Relaxed structures: Pmmn Ag3Sn(001) on F-43m BeS(110)

3 cells of Ag3Sn(001) on 5 of BeS(110), with [100] along [001]; the film is strained by +2.1% and −4.8% in the plane and +2.0% along its normal. The learned potential PET-MAD placed the film on the substrate, for up to three pairs of terminations. DFT then relaxed up to 6 Å on each side of the interface, with the rest of the substrate held and the rest of the film rigid, and the same atoms of each slab alone.

The interface (54 Ag, 55 Be, 55 S and 18 Sn atoms), relaxed in r2SCAN+rVV10:
182
Lattice="0 4.8647 0 -17.1994 0 0 0 0 48" pbc="T T F"
S -15.482 3.59 7.283
S -12.042 3.59 7.283
S -8.602 3.59 7.283
S -5.162 3.59 7.283
S -1.722 3.59 7.283
Be -13.762 4.526 7.774
Be -10.322 4.526 7.774
Be -6.882 4.526 7.774
Be -3.442 4.526 7.774
Be -0.002 4.526 7.774
Be -15.477 2.434 9.033
Be -12.037 2.434 9.033
Be -8.598 2.434 9.033
Be -5.158 2.434 9.033
Be -1.718 2.434 9.033
S -13.758 1.22 9.09
S -10.318 1.22 9.09
S -6.878 1.22 9.09
S -3.438 1.22 9.09
S 0.002 1.22 9.09
S -15.479 3.641 10.788
S -12.039 3.641 10.788
S -8.599 3.641 10.788
S -5.159 3.641 10.788
S -1.72 3.641 10.788
Be -13.759 4.861 10.819
Be -10.319 4.861 10.819
Be -6.879 4.861 10.819
Be -3.439 4.861 10.819
Be 0.001 4.861 10.819
S -13.759 1.216 12.512
S -10.32 1.216 12.512
S -6.88 1.216 12.512
S -3.44 1.216 12.512
S 0 1.216 12.512
Be -15.479 2.432 12.512
Be -12.04 2.432 12.512
Be -8.6 2.432 12.512
Be -5.16 2.432 12.512
Be -1.72 2.432 12.512
Be -13.759 0 14.232
Be -10.32 0 14.232
Be -6.88 0 14.232
Be -3.44 0 14.232
Be 0 0 14.232
S -15.479 3.648 14.232
S -12.04 3.648 14.232
S -8.6 3.648 14.232
S -5.16 3.648 14.232
S -1.72 3.648 14.232
S -13.759 1.216 15.952
S -10.32 1.216 15.952
S -6.88 1.216 15.952
S -3.44 1.216 15.952
S 0 1.216 15.952
Be -15.479 2.432 15.952
Be -12.04 2.432 15.952
Be -8.6 2.432 15.952
Be -5.16 2.432 15.952
Be -1.72 2.432 15.952
Be -13.759 0 17.672
Be -10.32 0 17.672
Be -6.88 0 17.672
Be -3.44 0 17.672
Be 0 0 17.672
S -15.479 3.648 17.672
S -12.04 3.648 17.672
S -8.6 3.648 17.672
S -5.16 3.648 17.672
S -1.72 3.648 17.672
S -13.759 1.216 19.392
S -10.32 1.216 19.392
S -6.88 1.216 19.392
S -3.44 1.216 19.392
S 0 1.216 19.392
Be -15.479 2.432 19.392
Be -12.04 2.432 19.392
Be -8.6 2.432 19.392
Be -5.16 2.432 19.392
Be -1.72 2.432 19.392
Be -10.325 0.003 21.109
Be -3.435 0.003 21.11
S -15.475 3.649 21.082
S -12.037 3.642 21.115
S -8.604 3.648 21.091
S -5.153 3.646 21.1
S -1.72 3.641 21.113
Be -13.745 4.857 21.095
Be -6.877 4.853 21.08
Be -0.008 4.853 21.087
S -13.743 1.215 22.824
S -10.33 1.219 22.838
S -6.877 1.23 22.795
S -3.429 1.218 22.838
S -0.001 1.216 22.814
Be -15.466 2.4 22.764
Be -8.618 2.422 22.805
Be -5.139 2.431 22.831
Be -1.729 2.445 22.862
Be -12.029 2.458 22.87
Be -6.877 4.574 24.138
Be -17.195 4.621 24.247
Be -13.761 4.695 24.35
Be -10.287 4.766 24.45
S -15.468 3.571 24.458
S -8.588 3.596 24.506
S -5.169 3.611 24.545
Be -3.452 4.777 24.462
S -12.039 3.632 24.629
S -1.706 3.619 24.608
Sn -15.264 1.506 26.591
Sn -9.565 1.274 26.724
Sn -3.782 1.235 26.76
Ag -12.462 1.353 26.793
Ag -0.858 1.308 26.878
Ag -6.693 1.215 27.001
Ag -5.21 3.635 27.688
Ag -10.959 3.693 27.736
Ag -8.138 3.664 27.715
Ag -2.378 3.658 27.715
Ag -16.672 3.796 27.774
Ag -13.852 3.806 27.766
Ag -2.34 1.241 29.338
Ag -11.004 1.265 29.326
Ag -8.156 1.247 29.4
Ag -5.198 1.227 29.382
Ag -16.667 1.333 29.397
Ag -13.84 1.341 29.364
Sn -12.395 3.733 30.33
Ag -9.537 3.71 30.295
Sn -6.666 3.675 30.289
Ag -3.8 3.696 30.288
Sn -0.94 3.717 30.317
Ag -15.263 3.77 30.303
Sn -15.264 1.294 32.024
Sn -9.531 1.294 32.024
Sn -3.798 1.294 32.024
Ag -12.399 1.294 32.095
Ag -6.665 1.294 32.095
Ag -0.932 1.294 32.095
Ag -16.697 3.724 32.975
Ag -13.837 3.729 32.976
Ag -10.964 3.724 32.975
Ag -8.104 3.729 32.976
Ag -5.231 3.724 32.975
Ag -2.371 3.729 32.976
Ag -16.702 1.295 34.656
Ag -13.827 1.29 34.655
Ag -10.969 1.295 34.656
Ag -8.094 1.29 34.655
Ag -5.236 1.295 34.656
Ag -2.361 1.29 34.655
Ag -15.267 3.725 35.534
Ag -9.534 3.725 35.534
Ag -3.801 3.725 35.534
Sn -12.4 3.724 35.609
Sn -6.667 3.724 35.609
Sn -0.934 3.724 35.609
Sn -15.266 1.291 37.266
Sn -9.533 1.291 37.266
Sn -3.8 1.291 37.266
Ag -12.396 1.295 37.371
Ag -6.663 1.295 37.371
Ag -0.929 1.295 37.371
Ag -16.72 3.726 38.215
Ag -13.821 3.724 38.212
Ag -10.987 3.726 38.215
Ag -8.088 3.724 38.212
Ag -5.254 3.726 38.215
Ag -2.355 3.724 38.212
Ag -16.713 1.296 39.948
Ag -13.816 1.292 39.941
Ag -10.98 1.296 39.948
Ag -8.083 1.292 39.941
Ag -5.247 1.296 39.948
Ag -2.35 1.292 39.941
Ag -15.264 3.724 40.667
Ag -9.53 3.724 40.667
Ag -3.797 3.724 40.667
Sn -12.401 3.732 40.872
Sn -6.668 3.732 40.872
Sn -0.935 3.732 40.872

The strained slab of Pmmn Ag3Sn(001) alone (54 Ag and 18 Sn atoms), relaxed in r2SCAN+rVV10:
72
Lattice="0 4.8647 0 -17.1994 0 0 0 0 28" pbc="T T F"
Sn -15.26 1.28 6.931
Sn -9.527 1.279 6.931
Sn -3.794 1.279 6.931
Ag -12.393 1.277 7.146
Ag -6.66 1.278 7.146
Ag -0.927 1.278 7.147
Ag -16.674 3.712 7.854
Ag -13.846 3.711 7.852
Ag -10.941 3.71 7.853
Ag -8.113 3.711 7.852
Ag -5.207 3.711 7.855
Ag -2.38 3.711 7.853
Ag -16.676 1.277 9.587
Ag -13.843 1.277 9.586
Ag -10.943 1.276 9.587
Ag -8.11 1.277 9.586
Ag -5.21 1.275 9.587
Ag -2.377 1.275 9.587
Ag -15.259 3.709 10.427
Ag -9.526 3.708 10.427
Ag -3.792 3.707 10.428
Sn -12.393 3.708 10.489
Sn -6.66 3.708 10.489
Sn -0.926 3.708 10.489
Sn -15.258 1.274 12.207
Sn -9.525 1.274 12.207
Sn -3.792 1.274 12.207
Ag -12.392 1.274 12.279
Ag -6.659 1.274 12.279
Ag -0.926 1.274 12.279
Ag -16.69 3.705 13.158
Ag -13.831 3.709 13.16
Ag -10.957 3.705 13.158
Ag -8.098 3.709 13.16
Ag -5.224 3.705 13.158
Ag -2.364 3.709 13.16
Ag -16.696 1.275 14.839
Ag -13.821 1.271 14.838
Ag -10.963 1.275 14.839
Ag -8.088 1.271 14.838
Ag -5.229 1.275 14.839
Ag -2.355 1.271 14.838
Ag -15.261 3.705 15.718
Ag -9.528 3.705 15.718
Ag -3.794 3.705 15.718
Sn -12.394 3.704 15.792
Sn -6.661 3.704 15.792
Sn -0.927 3.704 15.792
Sn -15.259 1.271 17.449
Sn -9.526 1.271 17.449
Sn -3.793 1.271 17.449
Ag -12.389 1.275 17.554
Ag -6.656 1.275 17.554
Ag -0.923 1.275 17.554
Ag -16.714 3.707 18.399
Ag -13.815 3.705 18.396
Ag -10.98 3.707 18.399
Ag -8.082 3.705 18.396
Ag -5.247 3.707 18.399
Ag -2.348 3.705 18.396
Ag -16.706 1.277 20.132
Ag -13.81 1.273 20.125
Ag -10.973 1.277 20.132
Ag -8.077 1.273 20.125
Ag -5.24 1.277 20.132
Ag -2.344 1.273 20.125
Ag -15.257 3.704 20.851
Ag -9.524 3.704 20.851
Ag -3.791 3.704 20.851
Sn -12.395 3.712 21.055
Sn -6.661 3.712 21.055
Sn -0.928 3.712 21.055
